Relaxed structures from a DFT study of Si on Al's site at the threading screw (c-type) dislocation in AlN (P63mc)

They can include metastable forms and reference structures, such as a clean host or a free molecule. Learned potentials proposed many of the starting structures, and made any amorphous part.

The defect in the dipole's cell (Al335N336Si, charge +1), relaxed in r2SCAN:
672
Lattice="17.0646 -18.8737 2.4891 20.2065 18.8737 -2.4891 0 0 9.9566" pbc="T T T"
N 26.644 11.684 -1.418
N 17.379 11.67 -1.332
N 15.846 14.324 -1.321
N 20.459 11.692 -1.207
N 23.552 11.694 -1.237
N 18.91 14.406 -1.104
N 22.006 14.405 -1.052
Al 14.233 9.886 -1.023
Al 26.669 9.882 -0.873
Al 15.804 7.22 -0.824
Al 17.354 9.881 -0.766
Al 15.8 12.537 -0.827
N 20.449 17.112 -0.8
Al 25.116 7.19 -0.745
Al 20.454 9.887 -0.655
Al 23.56 9.888 -0.691
Al 25.116 12.58 -0.677
Al 17.35 4.502 -0.555
Al 18.902 7.188 -0.647
Al 22.009 7.189 -0.62
Al 18.9 12.584 -0.626
Al 22.007 12.585 -0.576
Al 20.456 4.495 -0.463
Al 23.573 4.491 -0.517
Al 17.339 15.273 -0.521
Al 20.451 15.279 -0.394
Al 18.907 1.808 -0.228
Al 22.021 1.805 -0.218
N 4.908 4.514 -0.107
N 31.191 1.863 -0.014
Al 23.529 -0.884 0.12
Al 1.797 0.885 0.085
Al 4.894 0.884 0.087
Al 35.953 0.883 0.13
N 7.977 4.616 0.095
Al 14.125 -0.921 0.199
Al 7.936 0.93 0.247
N 9.332 2.075 0.171
N 32.834 4.521 0.209
Al 26.571 -0.927 0.304
Al 32.76 0.924 0.254
N 9.596 7.206 0.403
Al 15.771 -3.577 0.499
Al 25.083 -3.594 0.533
Al 6.452 3.597 0.479
N 11.154 9.89 0.545
N 11.069 -4.498 0.601
N 11.159 4.501 0.588
N 29.789 -4.502 0.671
Al 29.694 -1.5 0.737
Al 11.063 1.5 0.672
N 29.711 4.503 0.683
Al 12.667 -3.524 0.825
Al 7.981 6.348 0.808
N 12.71 7.202 0.76
Al 26.604 -6.345 0.896
Al 31.31 3.528 0.897
Al 9.448 3.771 0.88
N 28.189 7.193 0.881
N 14.258 9.898 0.879
Al 28.076 -3.77 0.953
N 12.874 1.956 1.039
N 26.634 9.878 1.026
N 7.977 -4.483 1.055
N 31.506 -1.956 1.103
N 26.62 4.485 1.127
N 14.283 4.55 1.097
N 15.818 7.208 1.077
N 17.362 9.899 1.133
N 15.806 12.602 1.069
Al 11.128 -6.281 1.18
N 9.56 -1.734 1.22
Al 11.121 6.301 1.167
N 25.083 7.187 1.152
N 20.451 9.895 1.246
N 23.542 9.896 1.209
N 25.091 12.598 1.226
Al 9.57 -8.987 1.32
Al 29.744 -6.298 1.27
N 4.9 -4.473 1.344
N 28.198 1.735 1.287
N 17.348 4.47 1.345
Al 29.778 6.281 1.281
N 18.903 7.181 1.254
N 21.995 7.183 1.282
Al 12.675 8.996 1.318
N 18.905 12.609 1.273
N 21.997 12.604 1.324
N 20.445 4.47 1.438
N 23.543 4.474 1.386
N 17.349 15.316 1.37
Al 9.562 -3.615 1.511
N 6.426 -1.77 1.526
Al 28.22 8.982 1.467
Al 14.223 11.688 1.473
N 20.447 15.307 1.505
Al 8.014 -6.298 1.551
Al 31.335 -3.675 1.631
N 34.404 -1.742 1.627
N 15.773 1.744 1.581
N 25.066 1.772 1.574
Al 28.207 3.616 1.583
Al 12.707 3.678 1.559
Al 14.239 6.342 1.575
Al 26.66 6.297 1.639
Al 15.789 9.005 1.62
N 3.347 -1.765 1.665
N 18.883 1.764 1.673
N 21.987 1.766 1.684
Al 25.104 8.983 1.718
Al 17.34 11.689 1.745
Al 26.65 11.653 1.665
Al 15.764 14.39 1.733
Al 17.337 6.295 1.813
Al 18.895 8.988 1.799
Al 22.001 8.988 1.834
Al 23.553 11.684 1.841
Al 6.465 -3.607 1.914
Al 15.775 3.604 1.916
Al 20.446 6.291 1.914
Al 23.553 6.293 1.863
Al 20.446 11.687 1.869
N 17.307 -0.935 1.995
N 20.427 -0.929 1.988
N 23.529 -0.936 2.026
N 1.792 0.931 1.986
N 4.896 0.936 1.993
N 35.943 0.938 2.025
Al 25.107 3.607 1.967
Al 18.881 14.385 1.971
Al 21.998 14.38 2.024
Al 3.355 -3.598 2.073
N 14.102 -0.981 2.121
N 7.939 0.947 2.113
Al 18.886 3.599 2.077
Al 21.997 3.599 2.093
Al 7.877 -0.881 2.224
N 26.573 -0.941 2.169
Al 32.773 -0.941 2.244
Al 10.666 -0.713 2.204
Al 14.141 0.944 2.188
N 32.739 0.984 2.175
N 18.865 -14.37 2.331
N 18.874 -3.616 2.266
N 21.983 -3.62 2.288
Al 4.889 -0.908 2.334
Al 29.306 0.714 2.269
Al 17.32 0.909 2.339
Al 26.519 0.887 2.278
Al 20.433 17.071 2.27
N 15.746 -14.366 2.422
N 15.76 -3.624 2.395
N 25.097 -3.624 2.438
Al 1.795 -0.907 2.372
Al 35.952 -0.905 2.37
Al 20.433 0.909 2.374
Al 23.527 0.909 2.366
N 10.97 1.002 2.434
N 6.465 3.631 2.386
N 17.318 -11.675 2.522
N 20.422 -11.667 2.494
N 18.875 -8.989 2.511
N 17.331 -6.308 2.506
N 20.421 -6.305 2.454
N 23.541 -6.306 2.544
N 29.603 -1.003 2.5
N 23.519 -11.646 2.607
N 15.782 -9.004 2.646
N 21.967 -8.983 2.568
N 14.205 -11.67 2.693
N 25.093 -8.997 2.741
N 14.214 -6.339 2.695
N 12.641 -3.681 2.73
Al 15.746 -1.768 2.731
Al 18.873 -1.78 2.67
Al 21.979 -1.783 2.69
Al 3.348 1.783 2.672
N 9.549 3.701 2.74
N 8.017 6.332 2.708
N 26.644 -6.327 2.796
N 28.177 -3.699 2.812
Al 25.063 -1.785 2.82
Al 6.429 1.79 2.772
Al 34.384 1.773 2.776
N 31.286 3.686 2.802
Al 17.313 -15.296 2.872
Al 20.418 -15.297 2.854
N 12.649 -8.989 2.89
Al 20.428 -4.477 2.919
Al 14.207 -15.293 3.037
Al 18.875 -12.602 3.03
N 11.078 -11.674 2.996
Al 17.333 -4.477 2.971
Al 23.533 -4.483 3.008
Al 9.489 1.854 3.045
Al 4.902 4.491 2.966
Al 15.771 -12.594 3.131
Al 21.971 -12.586 3.079
Al 17.346 -9.893 3.131
Al 20.415 -9.882 3.096
Al 18.883 -7.198 3.063
Al 21.98 -7.175 3.102
N 11.086 -6.3 3.081
Al 28.121 -1.853 3.109
N 11.157 6.279 3.068
Al 23.515 -9.874 3.226
N 9.536 -8.987 3.219
Al 15.788 -7.201 3.195
N 29.779 -6.279 3.171
Al 14.243 -4.534 3.179
Al 7.975 4.525 3.227
Al 32.888 4.538 3.249
N 29.737 6.304 3.183
N 12.708 8.973 3.218
Al 14.229 -9.891 3.325
Al 25.073 -7.199 3.285
Al 26.603 -4.521 3.298
Al 12.727 -1.955 3.314
Al 12.668 -12.582 3.377
N 9.423 -3.721 3.381
Al 31.367 1.96 3.38
N 28.194 8.992 3.367
N 14.264 11.677 3.371
Al 26.636 -9.879 3.476
Al 12.676 -7.198 3.479
N 7.956 -6.327 3.451
N 31.297 -3.521 3.529
N 12.673 3.523 3.457
N 28.07 3.725 3.453
N 14.251 6.272 3.47
N 26.608 6.332 3.541
Al 9.567 7.193 3.474
N 15.809 8.977 3.518
Al 11.12 -9.894 3.623
Al 28.189 -7.187 3.586
N 25.081 8.996 3.618
Al 11.125 9.89 3.625
N 17.367 11.682 3.641
N 26.635 11.673 3.566
N 15.833 14.388 3.616
Al 11.099 -4.509 3.666
Al 11.076 4.496 3.685
Al 29.743 4.512 3.749
N 17.35 6.267 3.712
N 18.907 8.975 3.698
N 21.998 8.984 3.736
N 23.548 11.7 3.741
Al 9.564 -7.206 3.837
Al 29.703 -4.493 3.767
N 6.426 -3.573 3.824
N 10.964 -1.373 3.798
N 15.79 3.559 3.807
N 20.446 6.271 3.813
N 23.536 6.277 3.765
Al 12.665 7.191 3.849
N 20.456 11.692 3.77
N 29.606 1.373 3.864
N 25.073 3.574 3.878
N 18.909 14.4 3.874
N 22.008 14.407 3.926
N 3.337 -3.569 3.972
N 18.889 3.569 3.976
N 21.984 3.569 3.993
Al 28.214 7.204 3.951
Al 14.228 9.885 3.957
N 7.9 -0.864 4.07
N 14.133 0.861 4.103
N 26.544 0.866 4.126
Al 26.661 9.878 4.108
Al 15.791 12.575 4.128
Al 7.964 -4.592 4.17
Al 9.284 -2.052 4.205
N 4.875 -0.872 4.233
N 32.76 -0.858 4.159
N 17.314 0.871 4.232
Al 14.202 4.487 4.151
Al 26.608 4.592 4.242
Al 15.779 7.191 4.153
Al 25.09 7.219 4.236
Al 17.341 9.883 4.207
N 20.466 17.109 4.172
Al 31.097 -1.762 4.324
N 1.786 -0.874 4.271
N 35.942 -0.869 4.263
N 20.429 0.875 4.272
N 23.518 0.871 4.266
Al 12.471 1.766 4.261
Al 27.926 2.053 4.269
Al 18.888 7.187 4.329
Al 20.447 9.887 4.323
Al 23.551 9.898 4.288
Al 25.115 12.584 4.302
Al 4.897 -4.501 4.422
Al 17.318 4.493 4.42
Al 21.995 7.193 4.359
Al 18.897 12.581 4.351
Al 22.004 12.587 4.402
Al 20.436 4.496 4.514
Al 23.54 4.501 4.464
Al 17.345 15.267 4.456
N 15.816 -1.833 4.627
N 18.9 -1.819 4.57
N 22.009 -1.819 4.592
Al 34.344 -1.797 4.647
N 3.374 1.814 4.572
Al 15.714 1.802 4.601
Al 20.455 15.277 4.581
Al 3.34 -1.806 4.749
Al 6.427 -1.806 4.662
N 25.148 -1.813 4.721
N 6.511 1.814 4.673
Al 18.867 1.806 4.743
Al 25.067 1.806 4.71
N 34.446 1.833 4.671
N 17.31 -15.253 4.772
N 20.422 -15.255 4.754
N 20.436 -4.521 4.823
Al 21.98 1.806 4.767
N 14.196 -15.244 4.933
N 18.876 -12.572 4.932
N 17.348 -4.529 4.873
N 23.566 -4.504 4.912
N 9.691 1.859 4.901
N 4.933 4.506 4.868
N 15.776 -12.551 5.033
N 21.97 -12.548 4.982
N 20.339 -9.827 5.046
N 18.887 -7.306 5.013
N 21.995 -7.187 5.004
N 28.328 -1.861 4.966
N 23.517 -9.873 5.126
N 17.429 -9.838 5.076
N 15.793 -7.226 5.095
N 14.274 -4.615 5.075
N 12.917 -2.073 5.146
Al 17.355 -0.882 5.068
Al 20.45 -0.884 5.066
Al 23.564 -0.883 5.11
Al 1.815 0.885 5.063
Al 4.93 0.881 5.076
Al 35.99 0.886 5.097
N 8.053 4.518 5.117
N 32.912 4.624 5.145
Al 17.304 -17.09 5.175
N 14.237 -9.873 5.224
N 25.107 -7.205 5.183
N 26.685 -4.52 5.189
Al 14.313 -0.928 5.225
Al 26.759 -0.923 5.234
Al 8.123 0.924 5.177
N 31.555 2.081 5.213
N 12.658 -12.531 5.269
Al 18.895 -3.577 5.348
Al 32.949 0.931 5.281
Al 18.871 -14.401 5.409
N 26.661 -9.888 5.375
N 12.655 -7.204 5.381
Al 21.997 -3.582 5.363
N 9.608 7.195 5.372
Al 15.771 -14.39 5.499
N 11.1 -9.884 5.524
N 28.235 -7.202 5.485
Al 20.453 -6.281 5.534
Al 15.799 -3.597 5.459
Al 25.106 -3.578 5.528
Al 6.476 3.58 5.473
N 11.156 9.882 5.524
Al 17.346 -11.706 5.601
Al 20.411 -11.698 5.574
Si 18.885 -8.987 5.613
Al 21.981 -8.955 5.649
Al 17.327 -6.29 5.582
Al 23.547 -6.273 5.626
N 11.092 -4.5 5.565
Al 11.185 -1.496 5.648
N 11.178 4.499 5.579
N 29.731 4.508 5.649
Al 23.512 -11.67 5.698
Al 15.794 -8.982 5.725
N 9.54 -7.197 5.738
N 29.808 -4.503 5.662
Al 29.826 1.502 5.715
N 12.706 7.188 5.746
Al 14.236 -11.672 5.768
Al 25.079 -8.987 5.818
Al 14.263 -6.342 5.789
Al 9.579 3.528 5.803
Al 8.021 6.293 5.78
Al 26.645 -6.293 5.868
Al 12.8 -3.767 5.858
Al 28.209 -3.527 5.876
Al 31.443 3.774 5.931
N 28.188 7.21 5.852
N 14.261 9.88 5.856
Al 12.681 -8.992 5.965
N 9.375 -1.955 6.017
N 14.271 4.483 6.033
N 15.812 7.185 6.049
N 26.644 9.902 6.008
N 15.846 12.543 6.029
Al 11.123 -11.678 6.081
Al 11.127 -6.298 6.145
N 7.966 -4.548 6.075
N 28.014 1.96 6.081
N 26.609 4.554 6.147
N 25.079 7.211 6.136
N 17.37 9.874 6.106
N 12.688 1.736 6.198
Al 11.118 6.282 6.157
Al 29.776 6.303 6.249
N 18.905 7.175 6.23
N 20.455 9.892 6.225
N 23.544 9.906 6.189
N 25.103 12.61 6.201
Al 9.574 -8.99 6.295
Al 29.74 -6.282 6.26
N 4.899 -4.467 6.322
N 31.321 -1.733 6.264
N 17.348 4.473 6.323
N 21.997 7.183 6.261
Al 12.677 8.984 6.296
N 18.917 12.597 6.253
N 22.006 12.606 6.302
N 20.45 4.469 6.416
N 23.545 4.471 6.364
Al 28.227 8.998 6.445
Al 14.24 11.668 6.44
N 17.381 15.301 6.366
Al 9.541 -3.675 6.537
N 15.821 1.772 6.505
Al 12.684 3.617 6.489
Al 14.233 6.298 6.529
N 20.469 15.306 6.481
Al 8.008 -6.338 6.553
Al 31.312 -3.615 6.561
N 3.364 -1.762 6.65
N 34.452 -1.771 6.551
N 6.475 -1.743 6.558
N 25.115 1.745 6.606
N 18.901 1.767 6.645
Al 28.185 3.678 6.61
Al 26.657 6.342 6.641
Al 15.79 8.986 6.593
Al 26.674 11.688 6.643
N 22.006 1.764 6.668
Al 25.108 9.004 6.701
Al 17.363 11.653 6.723
Al 15.845 14.283 6.731
Al 17.339 6.293 6.791
Al 23.558 6.294 6.842
Al 18.902 8.978 6.777
Al 22.006 8.989 6.813
Al 20.458 11.682 6.848
Al 23.564 11.692 6.819
Al 6.472 -3.602 6.893
Al 15.782 3.608 6.893
Al 25.116 3.604 6.947
Al 20.45 6.289 6.892
N 17.353 -0.933 6.973
N 20.455 -0.928 6.966
N 23.575 -0.935 7.005
N 1.819 0.93 6.964
N 4.94 0.936 6.971
N 35.988 0.936 7.002
Al 18.913 14.373 6.952
Al 22.017 14.381 7.003
N 17.327 -17.055 7.073
Al 3.36 -3.596 7.054
N 14.308 -0.944 7.09
N 32.946 0.944 7.146
N 8.147 0.981 7.098
Al 18.893 3.6 7.052
Al 22.004 3.597 7.075
N 18.891 -3.614 7.247
N 26.781 -0.978 7.154
Al 8.107 -0.942 7.166
Al 30.212 -0.714 7.246
Al 11.577 0.719 7.18
Al 14.368 0.885 7.201
Al 26.747 0.944 7.222
N 18.88 -14.369 7.309
N 22.001 -3.618 7.261
Al 4.928 -0.907 7.316
Al 32.999 -0.885 7.254
Al 35.99 -0.908 7.342
Al 17.358 0.912 7.313
Al 23.567 0.908 7.349
Al 20.473 17.069 7.255
N 15.77 -14.355 7.397
N 18.884 -8.985 7.395
N 20.439 -6.3 7.423
N 15.783 -3.624 7.364
N 25.12 -3.621 7.423
N 11.279 -0.998 7.409
Al 1.814 -0.908 7.35
Al 20.453 0.91 7.352
N 6.489 3.622 7.369
N 17.331 -11.675 7.491
N 20.432 -11.677 7.464
N 21.985 -8.982 7.537
N 17.332 -6.303 7.471
N 23.55 -6.302 7.525
N 29.917 1.004 7.476
N 23.541 -11.673 7.593
N 15.785 -8.984 7.614
Al 3.374 1.781 7.646
N 14.23 -11.635 7.667
N 25.1 -9.003 7.714
N 14.23 -6.324 7.689
N 12.699 -3.696 7.718
Al 18.901 -1.777 7.653
Al 22.008 -1.781 7.665
Al 6.502 1.769 7.708
N 9.607 3.681 7.708
N 8.034 6.338 7.671
Al 20.435 -15.298 7.831
N 26.66 -6.34 7.758
N 28.235 -3.683 7.781
Al 15.818 -1.783 7.752
Al 25.137 -1.767 7.756
Al 34.456 1.788 7.797
N 31.343 3.702 7.789
Al 17.329 -15.295 7.851
N 12.653 -8.977 7.865
Al 20.444 -4.471 7.902
Al 4.916 4.476 7.949
Al 14.231 -15.276 7.999
Al 18.883 -12.603 8.02
N 11.091 -11.658 7.983
Al 18.89 -7.163 8.047
N 11.091 -6.274 8.046
Al 17.345 -4.476 7.95
Al 23.547 -4.476 7.991
Al 12.759 -1.849 8.023
Al 15.78 -12.587 8.112
Al 21.984 -12.599 8.066
Al 17.325 -9.902 8.121
Al 20.449 -9.898 8.083
Al 21.991 -7.175 8.091
Al 31.399 1.855 8.086
N 11.162 6.298 8.059
N 29.741 6.283 8.149
Al 23.531 -9.889 8.208
N 9.541 -8.966 8.196
Al 15.798 -7.191 8.193
N 29.784 -6.303 8.162
Al 14.272 -4.517 8.207
Al 26.633 -4.536 8.227
Al 8.004 4.535 8.156
N 12.712 8.983 8.196
Al 14.237 -9.867 8.312
Al 25.083 -7.203 8.256
Al 9.52 1.957 8.294
Al 32.916 4.524 8.275
N 28.197 8.981 8.346
N 14.269 11.672 8.341
Al 12.708 -12.524 8.365
N 7.997 -6.268 8.448
N 31.449 -3.722 8.431
N 9.575 -3.52 8.435
Al 28.153 -1.957 8.36
N 12.825 3.721 8.359
N 14.292 6.326 8.43
Al 26.638 -9.891 8.453
Al 12.679 -7.186 8.454
N 28.222 3.525 8.507
N 26.649 6.276 8.536
Al 9.569 7.195 8.457
N 15.822 8.993 8.494
Al 11.123 -9.877 8.605
Al 28.192 -7.197 8.569
Al 11.149 4.509 8.645
N 25.096 8.982 8.598
Al 11.125 9.884 8.603
Al 11.171 -4.491 8.664
Al 29.776 -4.511 8.727
Al 29.816 4.496 8.745
N 17.364 6.275 8.694
N 23.55 6.268 8.74
N 18.916 8.973 8.678
N 22.005 8.98 8.713
Al 9.581 -7.185 8.828
N 6.458 -3.558 8.784
N 29.914 -1.369 8.842
N 11.284 1.373 8.777
N 15.822 3.573 8.803
N 25.106 3.561 8.838
N 20.458 6.27 8.792
Al 12.683 7.204 8.816
Al 28.231 7.19 8.941
N 3.358 -3.567 8.953
N 14.348 0.864 9.049
N 18.912 3.57 8.952
N 22.007 3.568 8.973
Al 8.044 -4.484 9.129
N 8.115 -0.86 9.081
N 32.975 -0.864 9.103
N 26.76 0.863 9.137
Al 14.283 4.592 9.149
Al 31.593 -2.051 9.247
Al 9.775 -1.764 9.24
N 1.818 -0.874 9.249
N 4.933 -0.871 9.209
N 35.999 -0.871 9.242
N 17.372 0.874 9.213
N 23.577 0.871 9.242
Al 12.963 2.052 9.184
Al 26.69 4.486 9.2
N 20.461 0.876 9.251
Al 28.423 1.764 9.303
Al 4.929 -4.489 9.398
N 3.347 1.816 9.546
Al 6.533 -1.799 9.579
N 18.873 -1.813 9.553
N 21.984 -1.817 9.564
N 6.435 1.83 9.604
Al 15.82 1.808 9.641
Al 25.175 1.8 9.626
N 20.436 -15.258 9.731
Al 3.38 -1.804 9.72
N 15.737 -1.813 9.653
N 25.074 -1.828 9.651
Al 34.451 -1.805 9.687
N 34.37 1.816 9.698
N 17.324 -15.255 9.751
N 20.43 -4.504 9.801
N 14.216 -15.246 9.904
N 18.878 -12.572 9.916
N 18.876 -7.202 9.939
N 17.314 -4.504 9.852
N 23.543 -4.51 9.89
N 12.559 -1.858 9.879
N 15.771 -12.562 10.012
N 21.983 -12.571 9.965
N 17.333 -9.88 10.012
N 20.422 -9.878 9.974
N 21.984 -7.191 9.989
Al 20.433 -0.883 10.044
N 23.529 -9.881 10.105
N 15.77 -7.197 10.088
N 26.608 -4.618 10.124
N 14.195 -4.516 10.097
Al 17.317 -0.879 10.056
Al 17.332 -17.091 10.156
N 14.216 -9.867 10.21
N 25.085 -7.232 10.155
N 27.965 -2.077 10.193
N 12.668 -12.542 10.263
Al 18.879 -3.573 10.323
Al 21.984 -3.578 10.343
Al 18.88 -14.399 10.387
N 26.662 -9.889 10.355
N 12.639 -7.194 10.352
Al 15.78 -14.388 10.475
Al 20.427 -11.689 10.542
N 11.094 -9.883 10.503
N 28.223 -7.208 10.472
Al 20.43 -6.275 10.502
Al 17.334 -11.691 10.571
Al 18.881 -8.982 10.575
Al 21.974 -8.977 10.615
Al 17.332 -6.276 10.554
Al 23.534 -6.283 10.599
Al 23.519 -11.677 10.665
Al 15.788 -8.983 10.696
N 9.542 -7.19 10.725
Al 14.239 -11.67 10.753
Al 25.073 -9.002 10.796
Al 14.224 -6.289 10.76
Al 12.674 -8.982 10.945
Al 11.123 -11.682 11.054
N 17.299 -17.058 12.057
